Relaxed point defects in Mo3Si2Ge4 (I4/mmm)

Each is one defect in a periodic cell, named by the atoms that it adds and removes. Nearby atoms may have rearranged, and its site needn't be the most stable one. Unless it was free, the lattice is the bulk crystal's, which may come from another functional.

One interstitial H atom (Ge16HMo12Si8), relaxed in r2SCAN with the lattice free:
37
Lattice="1.6466 -1.6505 -12.1284 -8.2187 1.6538 12.1299 -9.8685 9.889 24.2602" pbc="T T T"
Ge -0.053 0.028 -5.323
Ge -3.3 0.031 -2.683
Mo -3.295 0.033 -0.033
Si -4.937 1.678 1.238
Mo -4.938 1.679 3.959
Ge -6.584 3.19 5.358
Ge -4.895 1.68 6.806
Mo -6.584 3.326 8.096
Ge -8.222 1.683 9.446
Ge -8.222 4.975 9.438
Si -9.871 3.332 10.82
Si -6.585 3.33 10.822
Mo -8.227 1.684 12.097
Mo -8.228 4.975 12.097
Si -9.873 3.331 13.365
Si -9.871 6.623 13.365
Ge -8.23 4.963 14.746
Ge -11.515 4.979 14.752
Mo -9.874 3.331 16.089
Mo -9.881 6.624 16.081
H -8.23 6.625 16.901
Ge -11.517 4.978 17.426
Ge -11.518 8.272 17.427
Ge -13.144 6.626 18.907
Ge -9.891 6.625 18.906
Mo -11.517 4.985 20.241
Mo -11.519 8.268 20.242
Ge -13.168 6.627 21.568
Si -14.805 8.273 22.954
Si -11.52 8.271 22.95
Mo -13.162 6.626 24.226
Si -14.808 8.275 25.495
Ge -16.45 9.936 26.877
Ge -13.164 9.919 26.882
Mo -14.798 8.275 28.209
Ge -16.452 10.061 29.618
Mo -16.451 9.926 32.355
